Relaxed structures: P41212 TeO2(100) on Fddd RuAl2(101)

1 cell of TeO2(100) on 1 of RuAl2(101), with [010] along [10-1]; the film is strained by +4.8% and +4.2% in the plane and −5.3% along its normal. The learned potential PET-MAD placed the film on the substrate, for up to three pairs of terminations. DFT then relaxed up to 6 Å on each side of the interface, with the rest of the substrate held and the rest of the film rigid, and the same atoms of each slab alone.

The interface (44 Al, 32 O, 22 Ru and 16 Te atoms), relaxed in r2SCAN+rVV10:
114
Lattice="4.9759 0 0 0 7.9625 0 0 0 53.76" pbc="T T F"
Al 3.57 3.375 6.518
Al 1.078 6.576 6.519
Al 3.672 0.454 6.644
Al 1.185 1.532 6.649
Ru 1.101 4.008 6.851
Ru 3.585 5.936 6.854
Al 4.96 2.662 8.704
Al 2.472 7.287 8.702
Ru 0.026 0.015 8.791
Ru 2.513 1.968 8.798
Al 2.559 4.578 8.764
Al 0.072 5.37 8.763
Al 1.446 0.626 10.809
Al 3.934 1.363 10.81
Al 1.402 3.335 10.809
Al 3.888 6.616 10.808
Ru 3.897 3.982 10.851
Ru 1.408 5.967 10.853
Ru 2.791 0 12.892
Ru 0.303 1.991 12.892
Al 2.791 2.621 12.892
Al 0.303 4.611 12.892
Al 2.791 5.342 12.892
Al 0.303 7.332 12.892
Al 4.169 0.63 14.963
Al 1.681 1.36 14.963
Al 4.169 3.351 14.963
Ru 1.681 3.981 14.963
Ru 4.169 5.972 14.963
Al 1.681 6.602 14.963
Ru 0.572 0 17.034
Ru 3.06 1.991 17.034
Al 0.572 2.621 17.034
Al 3.06 4.611 17.034
Al 0.572 5.342 17.034
Al 3.06 7.332 17.034
Al 1.95 0.63 19.105
Al 4.438 1.36 19.105
Al 1.95 3.351 19.105
Ru 4.438 3.981 19.105
Ru 1.95 5.972 19.105
Al 4.438 6.602 19.105
Ru 3.329 0 21.177
Ru 0.841 1.991 21.177
Al 3.329 2.621 21.177
Al 0.841 4.611 21.177
Al 3.329 5.342 21.177
Al 0.841 7.332 21.177
Ru 2.23 3.981 23.219
Ru 4.716 5.98 23.225
Al 4.726 0.627 23.264
Al 2.238 1.365 23.256
Al 4.732 3.344 23.266
Al 2.24 6.612 23.264
Ru 3.719 1.993 25.242
Ru 1.202 0.012 25.321
Al 1.272 2.718 25.339
Al 3.485 4.506 25.313
Al 0.989 5.423 25.321
Al 3.704 7.25 25.343
Ru 0 4.144 27.321
Ru 2.43 5.665 27.294
Al 0.222 1.674 27.418
Al 2.521 0.227 27.488
Al 4.767 6.727 27.855
O 4.158 0.496 28.242
O 1.776 1.597 28.337
Al 2.929 3.033 28.422
Te 1.295 5.035 29.511
O 0.018 6.634 29.682
O 3.11 2.973 30.201
Te 4.138 0.228 30.75
Te 1.77 2.655 31.676
O 2.951 1.339 32.391
O 4.725 7.408 32.545
O 2.348 4.089 32.767
O 0.454 2.14 33.385
Te 4.363 0.71 33.951
Te 3.951 4.593 33.981
O 2.924 6.039 34.616
O 1.07 0.098 34.934
O 3.558 3.142 35.166
O 0.44 5.119 35.475
Te 1.478 6.588 36.063
Te 1.845 2.61 36.289
O 2.892 1.145 36.875
O 4.747 7.124 37.192
O 2.253 4.08 37.424
O 0.405 2.099 37.746
Te 4.337 0.628 38.327
Te 3.962 4.605 38.548
O 2.934 6.085 39.137
O 1.07 0.098 39.457
O 3.558 3.142 39.688
O 0.44 5.119 39.997
Te 1.478 6.588 40.586
Te 1.845 2.61 40.812
O 2.892 1.145 41.398
O 4.747 7.124 41.714
O 2.253 4.08 41.946
O 0.446 2.036 42.318
Te 4.335 0.6 42.89
Te 3.958 4.587 43.098
O 2.906 6.035 43.73
O 1.001 7.909 44.078
O 3.486 3.147 44.21
O 0.428 5.042 44.598
Te 1.484 6.469 45.214
Te 1.868 2.736 45.515
O 3.149 1.206 45.847
O 4.773 7.023 46.507
O 2.381 4.032 46.656
O 0.765 1.727 47.125
Te 4.233 0.653 47.326

The strained slab of P41212 TeO2(100) alone (32 O and 16 Te atoms), relaxed in r2SCAN+rVV10:
48
Lattice="4.9759 0 0 0 7.9625 0 0 0 32" pbc="T T F"
Te 4.072 4.727 7.128
O 2.58 5.801 7.329
O 0.985 0.124 7.818
O 3.541 3.145 7.939
O 0.196 5.281 8.588
Te 1.475 6.791 8.954
Te 1.866 2.568 9.246
O 2.938 1.155 9.849
O 4.833 7.215 10.239
O 2.348 4.008 10.366
O 0.453 2.122 10.716
Te 4.368 0.689 11.348
Te 3.994 4.658 11.558
O 2.904 6.087 12.121
O 1.092 0.181 12.497
O 3.58 3.225 12.728
O 0.463 5.203 13.037
Te 1.501 6.671 13.626
Te 1.867 2.694 13.852
O 2.915 1.229 14.438
O 4.77 7.207 14.754
O 2.276 4.164 14.986
O 0.427 2.183 15.308
Te 4.359 0.712 15.889
Te 3.984 4.689 16.11
O 2.957 6.168 16.699
O 1.092 0.181 17.019
O 3.58 3.225 17.251
O 0.463 5.203 17.559
Te 1.501 6.671 18.148
Te 1.867 2.694 18.374
O 2.915 1.229 18.96
O 4.77 7.207 19.277
O 2.276 4.164 19.508
O 0.469 2.12 19.88
Te 4.357 0.684 20.452
Te 3.981 4.67 20.661
O 2.929 6.118 21.293
O 1.024 0.03 21.641
O 3.509 3.231 21.772
O 0.451 5.125 22.16
Te 1.506 6.552 22.776
Te 1.891 2.82 23.077
O 3.171 1.289 23.409
O 4.795 7.106 24.069
O 2.404 4.116 24.218
O 0.788 1.811 24.687
Te 4.256 0.736 24.888
